Relaxed point defects in CuCd2InSe4 (I-42m)

Each is one defect in a periodic cell, named by the atoms that it adds and removes. Nearby atoms may have rearranged, and its site needn't be the most stable one. Unless it was free, the lattice is the bulk crystal's, which may come from another functional.

Cu in place of one In atom (Cd12Cu7In5Se24, charge -2), relaxed in r2SCAN:
48
Lattice="2.9756 -8.9267 -6.0169 2.9756 8.9267 -6.0169 8.9267 -2.9756 6.0169" pbc="T T T"
Cu 5.949 -0.008 -12.022
Cd 6.043 -2.911 -8.946
Cd 8.847 -0.076 -8.947
Cd 5.882 2.914 -8.936
Se 4.383 -4.375 -7.41
Se 7.424 -1.471 -7.293
Se 4.49 1.465 -7.298
Cu 8.875 -2.949 -6.076
Cu 3.022 2.927 -6.082
In 5.946 -5.959 -6.014
Cu 5.955 -0.004 -6.021
In 11.882 -0.004 -5.987
Cu 8.882 2.912 -5.963
In 5.948 5.922 -6.013
Cu 3.024 -2.918 -5.949
Se 4.49 -1.461 -4.733
Se 7.413 1.461 -4.737
Se 4.38 -7.517 -4.601
Se 7.511 -4.382 -4.619
Se 13.468 -4.39 -4.592
Se 10.33 -1.602 -4.613
Se 4.359 4.381 -4.615
Cd 5.861 -2.911 -3.078
Cd 3.051 -0.077 -3.084
Cd 8.861 0.065 -3.099
Cd 6.014 2.901 -3.095
Cd 8.921 -5.939 -3.005
Cd 11.91 2.963 -3.008
Cd 8.911 5.941 -3.012
Cd 11.968 -2.885 -2.93
Se 10.483 -10.492 -1.4
Se 7.362 -7.368 -1.404
Se 4.562 -4.541 -1.399
Se 10.503 -4.547 -1.396
Se 1.426 -1.405 -1.406
Se 7.364 -1.416 -1.422
Se 4.536 1.409 -1.412
Se 10.483 1.389 -1.412
Se 7.344 4.521 -1.407
In 8.929 -2.97 -0.011
Cu 5.953 -0.007 -0.01
In 8.946 2.985 -0.004
Se 10.515 -7.37 1.398
Se 7.357 -4.552 1.389
Se 4.523 -1.4 1.404
Se 10.502 -1.411 1.396
Se 7.364 1.41 1.396
Cd 8.947 0.001 3.011

Cu in place of one In atom (Cd12Cu7In5Se24, charge -1, atomic moments summing to 0.8 μB), relaxed in r2SCAN:
48
Lattice="2.9756 -8.9267 -6.0169 2.9756 8.9267 -6.0169 8.9267 -2.9756 6.0169" pbc="T T T"
Cd 6.011 -2.92 -8.953
Cd 8.873 -0.044 -8.969
Cd 5.909 2.925 -8.955
Se 4.381 -4.375 -7.404
Se 7.421 -1.446 -7.313
Se 4.493 1.45 -7.322
Cu 8.871 -2.937 -6.076
Cu 3.026 2.913 -6.072
In 5.946 -5.962 -6.015
Cu 5.952 0.001 -6.005
In 11.897 0.002 -6.003
Cu 8.884 2.909 -5.967
In 5.95 5.932 -6.021
Cu 2.975 8.921 -6.011
Cu 3.027 -2.92 -5.944
Se 4.48 -1.459 -4.724
Se 7.431 1.456 -4.725
Se 4.38 -7.52 -4.608
Se 7.503 -4.374 -4.62
Se 13.471 -4.386 -4.603
Se 10.336 -1.591 -4.619
Se 4.365 4.378 -4.611
Cd 5.867 -2.911 -3.063
Cd 3.037 -0.068 -3.066
Cd 8.868 0.045 -3.076
Cd 6.001 2.894 -3.081
Cd 8.926 -5.938 -3.008
Cd 11.946 -2.918 -2.946
Se 10.488 -10.493 -1.402
Se 7.367 -7.361 -1.402
Se 10.5 -4.552 -1.391
Se 4.56 -4.543 -1.394
Se 1.421 -1.407 -1.406
Se 7.359 -1.417 -1.413
Se 4.535 1.404 -1.406
Se 10.495 1.382 -1.411
Se 7.335 4.531 -1.413
In 8.92 -2.979 -0.011
Cu 5.95 -0.009 -0.006
In 8.941 2.979 0.006
Se 10.519 -7.375 1.403
Se 7.351 -4.556 1.393
Se 4.521 -1.401 1.406
Se 10.497 -1.417 1.398
Se 7.361 1.408 1.393
Cd 8.94 -5.958 3.002
Cd 5.944 -2.976 3
Cd 8.941 0.005 3.014

Cd in place of one Se atom (Cd13Cu6In6Se23, charge -2), relaxed in r2SCAN:
48
Lattice="2.9756 -8.9267 -6.0169 2.9756 8.9267 -6.0169 8.9267 -2.9756 6.0169" pbc="T T T"
Cd 6.009 -2.878 -9.097
Cd 8.599 0.356 -8.657
Se 4.335 -4.183 -7.571
Se 4.522 1.622 -7.474
Se 7.508 -1.645 -7.278
Cu 3.026 2.978 -6.119
Cu 9.032 -3.02 -5.979
In 5.897 -0.032 -5.989
In 5.58 -5.798 -5.753
Cd 4.306 -8.209 -5.046
Se 13.386 -4.403 -4.713
Se 4.383 4.42 -4.673
Se 7.583 -4.295 -4.571
Se 4.344 -1.57 -4.56
Se 10.401 -1.554 -4.605
Se 7.5 1.566 -4.623
Cd 8.92 -5.894 -2.985
Cd 5.997 -2.953 -2.963
Cd 11.959 -2.941 -2.953
Cd 8.914 -0.013 -3.022
Cd 3.01 0.115 -2.976
Cd 5.878 2.953 -3.009
Cd 3.81 -6.329 -2.91
Se 10.469 -10.483 -1.555
Se 1.376 -1.527 -1.643
Se 10.5 1.421 -1.459
Se 7.361 4.545 -1.468
Se 10.509 -4.504 -1.341
Se 7.322 -1.319 -1.329
Se 4.435 1.559 -1.337
Se 7.499 -7.309 -1.234
Se 4.603 -4.384 -1.224
Cu 11.547 5.572 -0.493
In 8.911 -2.928 0.006
In 2.947 -2.811 0.045
Cu 5.761 0.041 -0.005
In 8.847 2.917 -0.028
In 9.082 -8.937 0.064
Cu 11.862 -6.011 0.067
Cu 5.992 -5.894 0.096
Se 10.523 -1.354 1.35
Se 7.256 1.39 1.382
Se 10.84 -7.672 1.512
Se 7.422 -4.511 1.471
Se 4.327 -1.154 1.552
Cd 9.066 -6.196 2.79
Cd 5.832 -2.885 2.891
Cd 8.967 0.094 2.953

Cd in place of one Se atom (Cd13Cu6In6Se23, charge -4), relaxed in r2SCAN:
48
Lattice="2.9756 -8.9267 -6.0169 2.9756 8.9267 -6.0169 8.9267 -2.9756 6.0169" pbc="T T T"
Cd 6.619 0.675 -10.431
Cd 6.014 -3.003 -8.85
Se 7.671 -1.448 -7.463
Se 4.479 1.721 -7.406
Se 4.496 -4.439 -7.291
Cu 3.098 -2.905 -6.098
Cu 8.979 -2.897 -6.077
In 6.012 0.036 -6.088
Cu 2.978 2.968 -6.007
In 5.66 -6.244 -5.143
Se 10.439 -1.519 -4.669
Se 13.311 -4.593 -4.558
Se 7.628 -4.252 -4.636
Se 4.45 -1.497 -4.615
Se 7.533 1.615 -4.607
Se 4.353 4.4 -4.589
Cd 6.1 -8.751 -3.426
Cd 3.138 -5.819 -3.392
Cd 8.978 -0.007 -3.086
Cd 8.914 -5.833 -3.005
Cd 6.01 -2.991 -3.016
Cd 12.009 -2.822 -2.984
Cd 3.072 0.09 -2.979
Cd 5.841 2.906 -2.966
Cd 11.86 3.064 -2.959
Se 7.343 -7.337 -1.483
Se 4.543 -4.561 -1.467
Se 10.561 -10.491 -1.391
Se 10.561 -4.446 -1.42
Se 1.427 -1.352 -1.42
Se 7.419 -1.371 -1.424
Se 10.478 1.409 -1.402
Se 7.351 4.527 -1.435
Se 4.439 1.505 -1.284
Cu 11.423 5.438 -0.336
Cu 5.929 -5.967 -0.088
Cu 5.907 0.029 -0.123
In 9.018 -8.761 -0.035
In 3.036 -2.969 0.014
In 8.945 -2.958 0.009
In 8.76 2.846 0.011
Se 7.34 -4.568 1.322
Se 10.471 -7.061 1.376
Se 4.778 -1.514 1.374
Se 10.491 -1.382 1.414
Se 7.261 1.306 1.474
Cd 6.055 -3.023 3.067
Cd 9.027 0.105 3.093

Cd in place of one Se atom (Cd13Cu6In6Se23, charge -1, atomic moments summing to 0.6 μB), relaxed in r2SCAN:
48
Lattice="2.9756 -8.9267 -6.0169 2.9756 8.9267 -6.0169 8.9267 -2.9756 6.0169" pbc="T T T"
Cd 6.032 -2.86 -9.091
Cd 6.446 2.546 -8.761
Cd 8.525 0.422 -8.704
Se 4.39 -4.198 -7.554
Se 7.534 -1.611 -7.303
Se 4.388 1.541 -7.345
In 5.84 -5.939 -6.09
Cu 9.002 -3.025 -5.979
In 5.904 -0.076 -5.946
Cd 4.192 -7.856 -5.06
Se 13.395 -4.381 -4.672
Se 7.549 1.538 -4.664
Se 4.396 4.437 -4.668
Se 7.534 -4.377 -4.641
Se 4.337 -1.622 -4.559
Se 10.369 -1.567 -4.585
Cd 6.012 3.022 -3.1
Cd 8.91 -5.926 -3.021
Cd 5.995 -3.008 -3.004
Cd 8.907 -0.012 -2.991
Cd 3.039 0.108 -3.018
Cd 11.896 -2.979 -2.942
Se 10.476 -10.435 -1.503
Se 1.434 -1.442 -1.538
Se 4.651 1.481 -1.487
Se 7.391 4.591 -1.463
Se 7.327 -1.392 -1.352
Se 10.503 1.431 -1.437
Se 7.478 -7.326 -1.273
Se 10.485 -4.571 -1.339
Se 4.599 -4.457 -1.272
Cu 11.54 5.593 -0.443
In 8.915 -2.969 0.012
In 2.999 -2.854 0.043
Cu 5.833 -0.014 0.021
Cu 11.895 0.036 -0.022
In 8.867 2.95 -0.036
In 9.031 -8.924 0.102
Cu 11.871 -6.044 0.059
Cu 6.032 -5.897 0.07
Se 10.492 -1.372 1.377
Se 7.298 1.395 1.365
Se 7.397 -4.501 1.5
Se 4.294 -1.129 1.53
Se 10.783 -7.626 1.555
Cd 9.059 -6.095 2.889
Cd 5.845 -2.812 2.905
Cd 8.973 0.112 2.971

Cd in place of one Se atom (Cd13Cu6In6Se23, charge -3, atomic moments summing to 0.6 μB), relaxed in r2SCAN:
48
Lattice="2.9756 -8.9267 -6.0169 2.9756 8.9267 -6.0169 8.9267 -2.9756 6.0169" pbc="T T T"
Cd 6.604 0.662 -10.336
Cd 6.009 -2.984 -8.855
Se 7.66 -1.458 -7.442
Se 4.468 1.714 -7.385
Se 4.5 -4.431 -7.299
Cu 3.094 -2.907 -6.106
Cu 8.964 -2.917 -6.06
In 6.008 0.036 -6.077
Cu 2.968 2.963 -5.989
In 5.983 5.939 -5.992
In 5.659 -6.245 -5.187
Se 10.426 -1.531 -4.662
Se 13.347 -4.554 -4.587
Se 7.607 -4.271 -4.619
Se 4.446 -1.509 -4.619
Se 7.543 1.623 -4.624
Se 4.358 4.406 -4.59
Cd 6.113 -8.766 -3.419
Cd 3.112 -5.809 -3.374
Cd 8.971 0.004 -3.085
Cd 8.93 -5.829 -3.003
Cd 6.015 -2.97 -3.008
Cd 12.021 -2.821 -2.985
Cd 3.096 0.09 -2.984
Cd 5.861 2.905 -2.972
Cd 11.861 3.035 -2.973
Cd 8.99 5.889 -2.973
Se 7.375 -7.353 -1.477
Se 4.53 -4.532 -1.455
Se 10.516 -10.466 -1.418
Se 10.574 -4.444 -1.425
Se 1.451 -1.382 -1.43
Se 7.423 -1.362 -1.418
Se 10.482 1.403 -1.397
Se 7.346 4.524 -1.421
Se 4.451 1.509 -1.289
Cu 11.468 5.498 -0.357
Cu 5.954 -5.952 -0.097
Cu 5.915 0.036 -0.118
In 8.982 -8.8 -0.005
In 8.956 -2.954 -0.005
In 8.782 2.855 0.016
Se 10.452 -7.094 1.331
Se 7.357 -4.559 1.329
Se 4.747 -1.533 1.327
Se 10.484 -1.392 1.435
Se 7.267 1.319 1.467
Cd 9.027 0.123 3.086

Cd in place of one In atom (Cd13Cu6In5Se24, charge -1), relaxed in r2SCAN:
48
Lattice="2.9756 -8.9267 -6.0169 2.9756 8.9267 -6.0169 8.9267 -2.9756 6.0169" pbc="T T T"
Cd 5.99 -2.964 -9.011
Cd 8.906 -0.035 -9.015
Cd 5.918 2.964 -9.005
Se 4.382 -4.384 -7.421
Se 7.552 -1.602 -7.43
Se 4.357 1.59 -7.43
In 5.945 -5.952 -6.016
Cu 8.922 -2.999 -6.026
Cu 14.871 -2.977 -6.007
Cd 5.956 -0.003 -6.012
In 11.88 -0.012 -6.008
Cu 2.98 2.971 -6.022
Cu 8.936 2.97 -6.009
In 5.952 5.929 -6.011
Se 4.38 -7.516 -4.617
Se 7.51 -4.386 -4.615
Se 13.467 -4.391 -4.61
Se 4.348 -1.599 -4.606
Se 10.318 -1.584 -4.623
Se 7.552 1.594 -4.602
Se 4.383 4.367 -4.616
Cd 8.924 -5.946 -3.008
Cd 5.911 -2.958 -3.021
Cd 11.917 -2.94 -2.996
Cd 2.991 -0.038 -3.016
Cd 8.919 0.027 -3.026
Cd 5.981 2.95 -3.021
Cd 11.904 2.97 -3.008
Cd 8.925 5.946 -3.012
Se 10.487 -10.494 -1.397
Se 7.36 -7.367 -1.411
Se 4.546 -4.552 -1.396
Se 10.493 -4.542 -1.406
Se 1.406 -1.417 -1.383
Se 7.368 -1.415 -1.407
Se 4.536 1.407 -1.396
Se 10.495 1.409 -1.389
Se 7.37 4.533 -1.396
Cu 11.89 -5.954 0.004
In 8.94 -2.965 -0.002
Cu 5.96 -0.003 -0.007
In 8.935 2.977 -0.001
Se 10.48 -7.369 1.385
Se 7.372 -4.535 1.389
Se 4.548 -1.412 1.386
Se 10.5 -1.407 1.409
Se 7.36 1.408 1.396
Cd 8.929 0.001 3.011

In in place of one Se atom (Cd12Cu6In7Se23, charge +3), relaxed in r2SCAN:
48
Lattice="2.9756 -8.9267 -6.0169 2.9756 8.9267 -6.0169 8.9267 -2.9756 6.0169" pbc="T T T"
In 6.523 0.603 -10.046
Cd 5.887 -3.085 -9.098
Cd 9.241 -0.274 -8.663
Cd 5.681 3.339 -8.667
Se 4.362 1.462 -7.45
Se 4.343 -4.386 -7.366
Se 7.403 -1.636 -7.425
In 6.385 -5.538 -6.359
Cu 8.912 -3.007 -6.022
Cu 3.006 -2.902 -5.987
Cu 8.942 2.974 -5.981
In 5.943 -0.012 -5.927
In 11.924 0.007 -5.937
In 5.947 5.967 -5.926
Se 10.287 -1.552 -4.664
Se 13.336 -4.446 -4.576
Se 4.355 -1.541 -4.567
Se 7.554 1.547 -4.644
Se 4.382 4.335 -4.641
Se 7.574 -4.31 -4.489
Cd 6 2.939 -3.068
Cd 8.991 -5.998 -2.997
Cd 11.707 -2.986 -3.007
Cd 5.908 -2.894 -2.958
Cd 8.927 -0.004 -2.997
Cd 2.953 0.068 -2.998
Se 10.488 -10.459 -1.393
Se 10.469 -4.569 -1.351
Se 1.448 -1.411 -1.383
Se 7.377 -1.393 -1.383
Se 4.596 1.392 -1.377
Se 10.538 1.4 -1.434
Se 7.338 4.549 -1.436
Se 7.411 -7.321 -1.332
Se 4.587 -4.49 -1.307
Cu 11.521 5.568 -0.32
In 8.852 2.881 -0.126
In 8.915 -2.97 0.012
Cu 6.031 0.014 0.02
Cu 11.916 -0.021 -0.034
Se 10.553 -7.328 1.39
Se 7.348 -4.528 1.4
Se 10.522 -1.407 1.358
Se 4.55 -1.329 1.386
Se 7.4 1.387 1.421
Cd 8.921 -5.91 2.981
Cd 5.953 -2.964 2.987
Cd 8.991 -0.046 2.983

In in place of one Se atom (Cd12Cu6In7Se23, charge -1), relaxed in r2SCAN:
48
Lattice="2.9756 -8.9267 -6.0169 2.9756 8.9267 -6.0169 8.9267 -2.9756 6.0169" pbc="T T T"
Cd 5.982 -2.883 -9.102
Cd 8.62 0.444 -8.59
Se 4.389 -4.237 -7.526
Se 4.452 1.576 -7.421
Se 7.505 -1.609 -7.328
Cu 2.949 -3.066 -5.961
Cu 9.012 -2.988 -6.024
In 5.886 -0.063 -5.967
In 5.816 -5.836 -5.89
In 4.25 -7.988 -5.005
Se 13.347 -4.44 -4.712
Se 7.512 1.545 -4.652
Se 4.373 4.427 -4.675
Se 7.598 -4.289 -4.588
Se 4.334 -1.602 -4.561
Se 10.387 -1.559 -4.611
Cd 5.925 2.98 -3.071
Cd 8.953 -5.897 -3.007
Cd 11.928 -2.971 -2.972
Cd 6.002 -2.941 -2.984
Cd 8.903 -0.023 -3.022
Cd 3.001 0.094 -3
Cd 3.643 -6.31 -2.707
Se 10.458 -10.506 -1.56
Se 1.38 -1.537 -1.642
Se 10.491 1.406 -1.463
Se 7.351 4.559 -1.484
Se 4.522 1.521 -1.425
Se 10.516 -4.528 -1.331
Se 7.325 -1.341 -1.327
Se 7.558 -7.287 -1.21
Se 4.641 -4.369 -1.21
Cu 11.609 5.602 -0.408
Cu 11.924 0.015 -0.074
In 8.832 2.908 -0.068
In 8.913 -2.948 0.014
In 2.924 -2.836 0.025
Cu 5.779 0.029 0
In 9.093 -8.976 0.075
Cu 6.013 -5.909 0.099
Se 10.513 -1.359 1.359
Se 7.277 1.379 1.376
Se 10.837 -7.68 1.521
Se 7.399 -4.499 1.493
Se 4.239 -1.107 1.51
Cd 9.041 -6.198 2.8
Cd 5.781 -2.839 2.868
Cd 8.972 0.086 2.974

In in place of one Se atom (Cd12Cu6In7Se23, charge -3), loosely relaxed in r2SCAN:
48
Lattice="2.9756 -8.9267 -6.0169 2.9756 8.9267 -6.0169 8.9267 -2.9756 6.0169" pbc="T T T"
Cd 6.013 -2.914 -8.95
Se 4.455 -4.328 -7.401
Se 7.618 -1.541 -7.358
Se 4.376 1.625 -7.301
Cu 3.035 -2.915 -6.068
Cu 9.017 -2.954 -6.015
In 5.995 0.005 -6.029
In 5.78 -6.118 -5.639
In 3.961 -7.92 -4.556
Se 13.357 -4.504 -4.624
Se 7.605 -4.324 -4.634
Se 4.421 -1.546 -4.599
Se 10.433 -1.526 -4.627
Se 7.556 1.599 -4.622
Se 4.379 4.438 -4.615
Cd 6.025 -8.894 -3.206
Cd 2.954 -5.913 -3.155
Cd 8.883 -5.912 -2.99
Cd 5.978 -3.042 -3.017
Cd 11.994 -2.888 -2.979
Cd 8.966 -0.005 -3.049
Cd 3.05 0.068 -2.996
Cd 5.929 2.984 -3.025
Cd 11.862 3.04 -2.974
Se 10.503 -10.473 -1.418
Se 7.354 -7.389 -1.427
Se 4.513 -4.566 -1.43
Se 10.518 -4.489 -1.43
Se 1.432 -1.383 -1.443
Se 7.405 -1.418 -1.441
Se 10.464 1.428 -1.385
Se 4.561 1.479 -1.404
Se 7.385 4.537 -1.416
Cu 11.603 5.646 -0.239
Cu 5.957 -5.95 -0.076
Cu 5.932 -0.007 -0.127
In 9.009 -8.808 0.01
In 8.943 -2.972 0.001
In 3.033 -2.941 -0.004
Cu 11.857 0.037 0.05
In 8.787 2.873 0.056
Se 7.347 -4.554 1.343
Se 10.469 -7.142 1.396
Se 4.712 -1.481 1.36
Se 10.465 -1.39 1.431
Se 7.257 1.305 1.45
Cd 6.019 -2.993 3.025
Cd 8.984 0.089 3.084

In in place of one Se atom (Cd12Cu6In7Se23, charge -2, atomic moments summing to 0.5 μB), relaxed in r2SCAN:
48
Lattice="2.9756 -8.9267 -6.0169 2.9756 8.9267 -6.0169 8.9267 -2.9756 6.0169" pbc="T T T"
Cd 5.985 -2.881 -9.064
Cd 8.72 0.404 -8.79
Se 4.435 -4.269 -7.479
Se 7.544 -1.573 -7.353
Se 4.398 1.573 -7.353
Cu 2.983 -3.011 -6.002
Cu 9.012 -2.972 -6.045
In 5.926 -0.05 -5.988
In 5.838 -5.971 -5.815
In 4.105 -7.902 -4.857
Se 13.358 -4.46 -4.716
Se 4.374 4.433 -4.659
Se 7.611 -4.293 -4.606
Se 4.369 -1.588 -4.565
Se 10.408 -1.551 -4.629
Se 7.531 1.553 -4.643
Cd 5.931 2.98 -3.066
Cd 8.936 -5.899 -3.01
Cd 5.995 -2.996 -2.987
Cd 11.969 -2.953 -2.999
Cd 8.932 -0.026 -3.036
Cd 3.017 0.074 -2.975
Cd 3.396 -6.184 -2.846
Se 10.427 -10.497 -1.555
Se 1.374 -1.496 -1.583
Se 7.366 4.54 -1.466
Se 10.534 -4.516 -1.375
Se 7.366 -1.381 -1.37
Se 10.478 1.402 -1.432
Se 4.583 1.475 -1.428
Se 7.512 -7.288 -1.251
Se 4.595 -4.431 -1.253
Cu 11.612 5.667 -0.366
In 9.075 -8.926 0.049
In 8.948 -2.954 0
In 2.95 -2.849 0.023
Cu 5.836 -0.036 -0.019
Cu 11.884 0.013 -0.007
In 8.813 2.887 -0.023
Cu 5.998 -5.909 0.076
Se 7.402 -4.5 1.439
Se 10.49 -1.379 1.412
Se 7.271 1.344 1.406
Se 10.703 -7.497 1.482
Se 4.38 -1.243 1.481
Cd 8.975 -6.102 2.866
Cd 5.836 -2.904 2.877
Cd 8.973 0.094 3.036

In in place of one Cu atom (Cd12Cu5In7Se24, charge +2), loosely relaxed in r2SCAN:
48
Lattice="2.9756 -8.9267 -6.0169 2.9756 8.9267 -6.0169 8.9267 -2.9756 6.0169" pbc="T T T"
Cd 6.024 -3.022 -8.967
Cd 5.879 3.044 -8.951
Cd 8.985 -0.072 -8.949
Se 4.374 -4.373 -7.404
Se 7.516 -1.567 -7.388
Se 4.388 1.564 -7.396
In 6.026 -5.882 -6.078
In 2.976 -8.923 -6.015
Cu 2.978 -2.955 -6.019
Cu 8.918 -2.98 -6.011
In 5.955 0.004 -5.992
Cu 2.976 2.961 -6.017
Cu 8.923 2.964 -6.022
In 11.834 0.064 -5.942
In 6.011 5.88 -5.945
Se 7.528 -4.365 -4.607
Se 4.382 -1.576 -4.628
Se 10.321 -1.58 -4.629
Se 7.529 1.573 -4.625
Se 4.365 4.367 -4.625
Se 4.469 -7.431 -4.528
Se 13.371 -4.471 -4.542
Cd 3.042 0.07 -3.077
Cd 11.815 2.915 -3.078
Cd 8.869 5.874 -3.074
Cd 8.935 -5.933 -3.01
Cd 5.951 -2.952 -3.008
Cd 8.905 -0.01 -3.015
Cd 5.953 2.957 -3.024
Cd 11.83 -2.903 -2.935
Se 10.41 -10.407 -1.493
Se 1.485 -1.495 -1.491
Se 7.361 -7.34 -1.405
Se 10.491 -4.551 -1.389
Se 4.564 -4.545 -1.398
Se 7.355 -1.405 -1.398
Se 4.555 1.398 -1.388
Se 10.5 1.383 -1.4
Se 7.335 4.549 -1.404
In 8.853 2.903 -0.092
In 8.918 -2.973 -0.02
Cu 5.964 -0.008 -0.008
Se 10.512 -7.345 1.383
Se 7.351 -4.547 1.365
Se 4.547 -1.392 1.387
Se 10.491 -1.411 1.374
Se 7.334 1.404 1.393
Cd 9.003 0.072 2.931

In in place of one Cd atom (Cd11Cu6In7Se24, charge +1), loosely relaxed in r2SCAN:
48
Lattice="2.9756 -8.9267 -6.0169 2.9756 8.9267 -6.0169 8.9267 -2.9756 6.0169" pbc="T T T"
Cu 5.947 0.009 -12.023
Cd 5.943 -2.983 -9.028
Cd 8.955 -0.023 -8.996
Se 4.409 1.583 -7.453
Se 4.376 -4.389 -7.415
Se 7.52 -1.582 -7.417
In 5.97 -5.918 -6.03
Cu 2.974 -2.988 -6.007
Cu 8.93 -2.985 -6.017
In 5.987 -0.015 -6.002
In 11.892 -0.043 -6.03
Cu 2.987 2.977 -6.029
Cu 8.924 2.963 -6.027
In 5.911 5.966 -5.991
Se 4.364 -7.5 -4.586
Se 7.531 -4.384 -4.609
Se 13.475 -4.389 -4.624
Se 4.372 -1.557 -4.632
Se 10.321 -1.573 -4.617
Se 7.517 1.578 -4.62
Se 4.378 4.367 -4.619
In 2.979 -5.951 -3.007
Cd 8.952 -5.955 -3.008
Cd 5.962 -2.953 -3.04
Cd 11.885 -3.003 -3.037
Cd 2.976 0.022 -3.012
Cd 8.918 0.002 -3.004
Cd 5.949 2.976 -2.991
Cd 11.871 3.003 -2.982
Se 10.507 -10.498 -1.407
Se 7.379 -7.361 -1.392
Se 4.516 -4.562 -1.426
Se 10.506 -4.549 -1.384
Se 1.407 -1.387 -1.396
Se 7.348 -1.416 -1.4
Se 4.534 1.406 -1.382
Se 10.496 1.401 -1.402
Se 7.365 4.545 -1.399
In 8.928 -2.973 -0.006
Cu 5.953 -0.002 -0.001
In 8.925 2.971 -0.004
Se 10.514 -7.38 1.432
Se 7.352 -4.552 1.374
Se 4.541 -1.412 1.385
Se 10.505 -1.406 1.376
Se 7.357 1.402 1.387
Cd 5.954 -2.984 3.003
Cd 8.934 0.003 2.988

Cd in place of one Cu atom (Cd33Cu15In16Se64, charge +1), relaxed in r2SCAN:
128
Lattice="11.9023 11.9023 0 -11.9023 11.9023 0 0 11.9023 12.0337" pbc="T T T"
Cd 0 0.001 0.001
Cu 0.003 5.968 0.003
In -2.972 8.925 0.006
Cu -5.935 11.902 0.002
Cu 0 11.904 0.001
Cu 5.933 11.903 0
In 2.972 14.873 0.004
In 8.863 14.938 0.041
Cu -0.002 17.838 0.001
Cu 5.95 17.855 0.007
In 3.038 20.761 0.041
Se -1.407 4.561 1.391
Se -4.541 7.359 1.398
Se 1.414 7.363 1.401
Se -7.341 10.492 1.391
Se -1.402 10.496 1.392
Se 4.542 10.494 1.393
Se -4.537 13.31 1.4
Se 1.408 13.309 1.398
Se 7.342 13.312 1.398
Se -1.407 16.441 1.393
Se 4.546 16.446 1.39
Se -7.334 16.464 1.411
Se -4.561 19.241 1.418
Se 1.411 19.243 1.398
Se -10.369 13.436 1.521
Se -1.535 22.272 1.516
Cd 2.975 5.957 3.013
Cd -0.005 8.922 3.006
Cd 5.933 8.926 3.012
Cd -2.97 11.893 3.006
Cd 2.975 11.899 3.005
Cd -5.937 14.866 3.016
Cd -0.002 14.87 3.006
Cd 5.933 14.883 3.019
Cd -2.966 17.836 3.013
Cd 2.988 17.833 3.02
Cd 8.919 17.862 3.02
Cd 5.962 20.813 3.02
Cd 8.862 11.944 3.071
Cd 11.852 14.937 3.07
Cd 0.043 20.761 3.068
Cd 3.044 23.754 3.07
Se -1.569 7.522 4.626
Se -4.384 10.337 4.619
Se 1.567 10.332 4.614
Se -7.509 13.481 4.64
Se -1.574 13.473 4.621
Se 4.377 13.468 4.625
Se -10.327 16.299 4.634
Se -4.384 16.288 4.624
Se 1.562 16.282 4.619
Se 7.515 16.286 4.619
Se -7.522 19.421 4.63
Se -1.581 19.411 4.64
Se 4.38 19.421 4.625
Se -4.4 22.225 4.635
Se 1.565 22.238 4.635
Se -1.572 25.373 4.644
Cu 2.975 8.928 6.012
In -0.001 11.9 5.992
In 5.95 11.908 6.019
Cu -2.975 14.88 6.013
Cu 2.981 14.884 6.012
Cu 8.92 14.884 6.023
In -5.951 17.851 6.019
In 0.008 17.853 6.017
In 5.95 17.851 6.017
In 11.894 17.851 6.018
Cu -2.976 20.83 6.026
Cu 2.98 20.825 6.022
Cu 8.92 20.825 6.012
In 0 23.802 6.044
In 5.952 23.796 6.019
Cu 2.976 26.782 6.025
Se -1.567 10.335 7.399
Se -4.391 13.481 7.397
Se 1.572 13.47 7.391
Se -7.515 16.286 7.414
Se -1.573 16.299 7.403
Se 4.387 16.286 7.416
Se -10.322 19.409 7.396
Se -4.379 19.421 7.408
Se 1.57 19.424 7.41
Se 7.521 19.421 7.409
Se -7.503 22.225 7.403
Se -1.567 22.233 7.423
Se 4.382 22.24 7.415
Se -4.377 25.37 7.41
Se 1.574 25.376 7.415
Se -1.564 28.184 7.416
Cd 3.036 11.943 8.967
Cd 0.054 14.939 8.967
Cd 8.911 17.831 9.014
Cd -2.972 17.859 9.025
Cd 2.984 17.862 9.016
Cd -5.934 20.827 9.025
Cd 0.007 20.825 9.031
Cd 5.938 20.813 9.013
Cd 11.854 20.757 8.964
Cd -2.976 23.8 9.031
Cd 2.971 23.796 9.031
Cd 8.861 23.754 8.969
Cd -5.933 26.785 9.015
Cd 0 26.772 9.031
Cd 5.943 26.769 9.024
Cd 2.966 29.736 9.023
Se -1.531 13.438 10.514
Se -10.372 22.27 10.517
Se -4.565 16.466 10.628
Se 1.411 16.463 10.647
Se -7.343 19.241 10.618
Se -1.409 19.264 10.637
Se 4.542 19.261 10.638
Se -4.541 22.395 10.644
Se 1.404 22.399 10.645
Se 7.338 22.395 10.642
Se -7.343 25.214 10.637
Se -1.409 25.211 10.637
Se 4.536 25.214 10.635
Se -4.548 28.348 10.645
Se 1.405 28.345 10.643
Se -1.416 31.145 10.636
In 3.043 14.938 11.997
Cu 5.952 17.855 12.03
In 2.974 20.828 12.029
In 8.859 20.761 11.992
In -2.975 26.774 12.03
